Relaxed structures: CaAg2SiSe4

In CaAg2SiSe4, a fraction x of the Se atoms was replaced by S. Every composition used one cell of 8 atoms with 4 of these sites, and the atoms and the lattice relaxed.

CaAg2SiSe4 (I222), relaxed in optB86b-vdW (VASP):
{"group": "I222", "cell": {"a": 7.086, "b": 7.31, "c": 7.42}, "sites": [["Ag", "4g", 0, 0.2976, 0], ["Ca", "2b", 0, 0.5, 0.5], ["Se", "8k", 0.1869, 0.1799, 0.3178], ["Si", "2c", 0, 0, 0.5]]}

CaAg2SiSe4 (I222), relaxed in TM (VASP):
{"group": "I222", "cell": {"a": 7.086, "b": 7.213, "c": 7.344}, "sites": [["Ag", "4i", 0, 0, 0.302], ["Ca", "2b", 0, 0.5, 0.5], ["Se", "8k", 0.1862, 0.3136, 0.8252], ["Si", "2d", 0, 0.5, 0]]}

CaAg2SiSe4 (I222), relaxed in HISS (our DFT code):
{"group": "I222", "cell": {"a": 7.074, "b": 7.368, "c": 7.564}, "sites": [["Ag", "4g", 0, 0.2873, 0], ["Ca", "2b", 0, 0.5, 0.5], ["Se", "8k", 0.1835, 0.1783, 0.3265], ["Si", "2c", 0, 0, 0.5]]}

CaAg2SiSe4 (I222), relaxed in LDA (CP2K) (doubtful: it relaxed to a cell whose proportions differ from the given one's by over 8%):
{"group": "I222", "cell": {"a": 7.051, "b": 7.058, "c": 7.309}, "sites": [["Ag", "4i", 0, 0, 0.3036], ["Ca", "2b", 0, 0.5, 0.5], ["Se", "8k", 0.186, 0.3121, 0.8219], ["Si", "2d", 0, 0.5, 0]]}

CaAg2SiSe3S (P1), relaxed in PBEsol (our DFT code) (doubtful: it relaxed to a cell whose proportions differ from the given one's by over 8%):
8
Lattice="-3.551 3.7522 3.6903 3.4817 -3.6315 3.5129 3.4475 3.5327 -3.5756" pbc="T T T"
Se 2.12 2.322 -1.329
Ag 0.012 2.108 0.135
Se 2.071 4.938 1.383
S 1.185 1.364 2.382
Ca 0.055 3.698 3.523
Si -0.048 0.117 3.591
Ag 3.355 1.389 3.552
Se 1.264 -1.213 4.906

CaAg2SiSe3S (P1), relaxed in r2SCAN (our DFT code):
8
Lattice="-3.5748 3.774 3.8087 3.5359 -3.6372 3.6397 3.4615 3.5293 -3.6747" pbc="T T T"
Se 2.153 2.315 -1.298
Ag 0.004 2.115 0.144
Se 2.101 4.944 1.4
S 1.194 1.368 2.518
Ca 0.071 3.713 3.638
Si -0.033 0.118 3.718
Ag 3.406 1.435 3.692
Se 1.276 -1.221 5.024

CaAg2SiSe3S (P1), relaxed in TM (VASP) (doubtful: it relaxed to a cell whose proportions differ from the given one's by over 8%):
8
Lattice="-3.5601 3.7214 3.6534 3.5414 -3.6262 3.5452 3.4551 3.527 -3.5612" pbc="T T T"
Se 2.141 2.349 -1.327
Ag -0.003 2.049 0.124
Se 2.118 4.919 1.384
S 1.23 1.328 2.364
Ca 0.057 3.686 3.495
Si -0.009 0.113 3.582
Ag 3.415 1.336 3.606
Se 1.29 -1.193 4.928

CaAg2SiSe3S (P1), relaxed in LDA (CP2K) (doubtful: it relaxed to a cell whose proportions differ from the given one's by over 8%):
8
Lattice="-3.5506 3.7235 3.5755 3.5053 -3.6006 3.4212 3.4585 3.5136 -3.4608" pbc="T T T"
Se 2.158 2.297 -1.304
Ag -0.004 2.089 0.095
Se 2.091 4.914 1.368
S 1.19 1.357 2.281
Si -0.031 0.121 3.483
Ag 3.365 1.363 3.457
Ca 0.095 3.686 3.476
Se 1.284 -1.176 4.806

CaAg2SiSe2S2 (C2), relaxed in PBEsol (our DFT code):
{"group": "C2", "cell": {"a": 9.801, "b": 7.251, "c": 6.867, "beta": 134.22}, "sites": [["Ag", "2a", 0, 0.2792, 0], ["Ag", "2a", 0, 0.6821, 0], ["Ca", "2b", 0, 0.9979, 0.5], ["S", "4c", 0.1761, 0.6815, 0.8584], ["Se", "4c", 0.1903, 0.331, 0.5031], ["Si", "2b", 0, 0.5158, 0.5]]}

CaAg2SiSe2S2 (C2), relaxed in r2SCAN (our DFT code):
{"group": "C2", "cell": {"a": 10.039, "b": 7.256, "c": 6.946, "beta": 133.63}, "sites": [["Ag", "2a", 0, 0.3081, 0], ["Ag", "2a", 0, 0.7177, 0], ["Ca", "2b", 0, 0.0045, 0.5], ["S", "4c", 0.1697, 0.3199, 0.4895], ["Se", "4c", 0.1823, 0.672, 0.8663], ["Si", "2b", 0, 0.486, 0.5]]}

CaAg2SiSe2S2 (C2), relaxed in optB86b-vdW (VASP):
{"group": "C2", "cell": {"a": 9.956, "b": 7.207, "c": 6.945, "beta": 133.98}, "sites": [["Ag", "2a", 0, 0.3152, 0], ["Ag", "2a", 0, 0.7264, 0], ["Ca", "2b", 0, 0.0008, 0.5], ["S", "4c", 0.1742, 0.317, 0.4922], ["Se", "4c", 0.1881, 0.6699, 0.8741], ["Si", "2b", 0, 0.4838, 0.5]]}

CaAg2SiSe2S2 (C2), relaxed in r2SCAN+D3(BJ) (our DFT code):
{"group": "C2", "cell": {"a": 9.901, "b": 7.193, "c": 6.956, "beta": 134.23}, "sites": [["Ag", "2a", 0, 0.3115, 0], ["Ag", "2a", 0, 0.7262, 0], ["Ca", "2b", 0, 0.0014, 0.5], ["S", "4c", 0.1747, 0.3191, 0.4944], ["Se", "4c", 0.1868, 0.6689, 0.8709], ["Si", "2b", 0, 0.4847, 0.5]]}

CaAg2SiSe2S2 (C2), relaxed in TM (VASP):
{"group": "C2", "cell": {"a": 9.634, "b": 7.244, "c": 6.928, "beta": 133.89}, "sites": [["Ag", "2a", 0, 0.3424, 0], ["Ag", "2a", 0, 0.7407, 0], ["Ca", "2b", 0, 0.9916, 0.5], ["S", "4c", 0.1797, 0.315, 0.4949], ["Se", "4c", 0.1947, 0.6577, 0.878], ["Si", "2b", 0, 0.4801, 0.5]]}

CaAg2SiSe2S2 (C2), relaxed in HISS (our DFT code):
{"group": "C2", "cell": {"a": 10.081, "b": 7.25, "c": 6.954, "beta": 133.51}, "sites": [["Ag", "2a", 0, 0.2921, 0], ["Ag", "2a", 0, 0.7281, 0], ["Ca", "2b", 0, 0.006, 0.5], ["S", "4c", 0.1669, 0.321, 0.4889], ["Se", "4c", 0.1787, 0.6724, 0.8616], ["Si", "2b", 0, 0.487, 0.5]]}

CaAg2SiSe2S2 (C2), relaxed in LDA (CP2K):
{"group": "C2", "cell": {"a": 9.68, "b": 7.213, "c": 6.856, "beta": 134.86}, "sites": [["Ag", "2a", 0, 0.277, 0], ["Ag", "2a", 0, 0.6747, 0], ["Ca", "2b", 0, 0.5017, 0.5], ["S", "4c", 0.1822, 0.1819, 0.503], ["Se", "4c", 0.1856, 0.833, 0.8799], ["Si", "2b", 0, 0.0166, 0.5]]}

CaAg2SiSeS3 (P1), relaxed in HSE06 (our DFT code):
8
Lattice="-3.4096 3.5612 3.6621 3.5023 -3.6702 3.8641 3.3016 3.5667 -3.7735" pbc="T T T"
S 2.192 2.254 -1.192
Ag -0.132 5.091 0.07
S 2.105 4.787 1.198
S 1.288 1.205 2.56
Ag 3.424 -1.598 3.609
Ca -0.1 3.471 3.552
Si 0.073 -0.023 3.792
Se 1.37 -1.359 5.141

CaAg2SiSeS3 (P1), relaxed in TM (VASP) (doubtful: it relaxed to a cell whose proportions differ from the given one's by over 8%):
8
Lattice="-3.4201 3.5537 3.4201 3.502 -3.6136 3.5509 3.3681 3.565 -3.4774" pbc="T T T"
S 2.194 2.343 -1.244
Ag -0.086 4.905 0.012
S 2.148 4.795 1.225
S 1.266 1.236 2.222
Ca -0.023 3.553 3.425
Ag 3.527 -1.634 3.48
Si 0.024 0.034 3.46
Se 1.355 -1.216 4.842

CaAg2SiSeS3 (P1), relaxed in LDA (CP2K) (doubtful: it relaxed to a cell whose proportions differ from the given one's by over 8%):
8
Lattice="-3.398 3.5309 3.3496 3.4381 -3.6107 3.4581 3.3576 3.5715 -3.4231" pbc="T T T"
S 2.178 2.317 -1.251
Ca 3.326 -0.009 0.009
Ag -0.075 4.911 0.001
S 2.13 4.783 1.183
S 1.24 1.232 2.149
Ag 3.482 -1.577 3.376
Si 0.01 0.017 3.374
Se 1.32 -1.258 4.734

CaAg2SiS4 (I222), relaxed in optB86b-vdW (VASP):
{"group": "I222", "cell": {"a": 6.803, "b": 6.969, "c": 7.037}, "sites": [["Ag", "4i", 0, 0, 0.2863], ["Ca", "2b", 0, 0.5, 0.5], ["S", "8k", 0.1819, 0.3207, 0.8258], ["Si", "2d", 0, 0.5, 0]]}

CaAg2SiS4 (I222), relaxed in r2SCAN+D3(BJ) (our DFT code):
{"group": "I222", "cell": {"a": 6.813, "b": 6.912, "c": 7.027}, "sites": [["Ag", "4i", 0, 0, 0.2841], ["Ca", "2b", 0, 0.5, 0.5], ["S", "8k", 0.1803, 0.321, 0.8271], ["Si", "2d", 0, 0.5, 0]]}

CaAg2SiS4 (I222), relaxed in TM (VASP):
{"group": "I222", "cell": {"a": 6.794, "b": 6.885, "c": 7.042}, "sites": [["Ag", "4i", 0, 0, 0.2904], ["Ca", "2b", 0, 0.5, 0.5], ["S", "8k", 0.1817, 0.3184, 0.8291], ["Si", "2d", 0, 0.5, 0]]}

CaAg2SiS4 (I222), relaxed in HISS (our DFT code):
{"group": "I222", "cell": {"a": 6.845, "b": 7.023, "c": 7.098}, "sites": [["Ag", "4i", 0, 0, 0.2706], ["Ca", "2b", 0, 0.5, 0.5], ["S", "8k", 0.1779, 0.3262, 0.8272], ["Si", "2d", 0, 0.5, 0]]}

CaAg2SiS4 (I222), relaxed in LDA (CP2K):
{"group": "I222", "cell": {"a": 6.708, "b": 6.712, "c": 7.035}, "sites": [["Ag", "4i", 0, 0, 0.2941], ["Ca", "2d", 0, 0.5, 0], ["S", "8k", 0.1839, 0.3179, 0.6726], ["Si", "2b", 0, 0.5, 0.5]]}
